Relaxed surfaces of MgMo3Te4I4 (R3m)

Miller indices refer to the conventional cell with roughly a = 7.7 Å, c = 20.5 Å. A slab's termination, or an adsorbate's site, needn't be the most stable one. Unless it was free, the lattice is the bulk crystal's, which may come from another functional.

A (01-15) slab (12 I, 3 Mg, 9 Mo and 12 Te atoms, net moment 0.8 μB), relaxed in r2SCAN+rVV10 with the first 15 atoms held:
36
Lattice="7.513 0 0 3.7565 13.0478 0 0 0 26.7226" pbc="T T F"
Te 5.673 10.211 11.151
Te 9.353 10.211 11.151
I 7.513 3.754 11.371
Mo 2.358 5.344 12.201
Mo 5.155 5.344 12.201
Mg 7.513 12.211 12.22
I 7.513 7.234 12.59
Te 3.757 7.457 12.975
I 1.834 1.102 13.125
I 5.679 1.102 13.125
Mo 3.757 3.31 13.547
Te 3.757 11.127 14.502
Te 1.917 4.792 14.757
Te 5.596 4.792 14.757
I 7.513 11.383 14.977
Te 7.513 8.883 7.299
I 3.757 9.406 7.407
Mo 6.065 10.661 8.643
Mo 8.961 10.661 8.643
I 3.757 12.546 8.895
Te 7.513 12.811 9.174
I 1.922 6.558 9.565
I 5.591 6.558 9.565
Mo 7.513 8.67 9.959
Te 3.757 3.515 10.887
Mg 3.757 6.905 15.731
Mo 5.207 12.942 15.817
Mo 9.819 12.942 15.817
I 3.757 1.776 16.212
Te 7.513 2.076 16.401
I 5.585 8.675 16.984
I 9.441 8.675 16.984
Mo 3.757 10.894 17.085
Te 5.729 12.174 18.379
Te 9.298 12.174 18.379
Mg 7.513 0.914 18.834
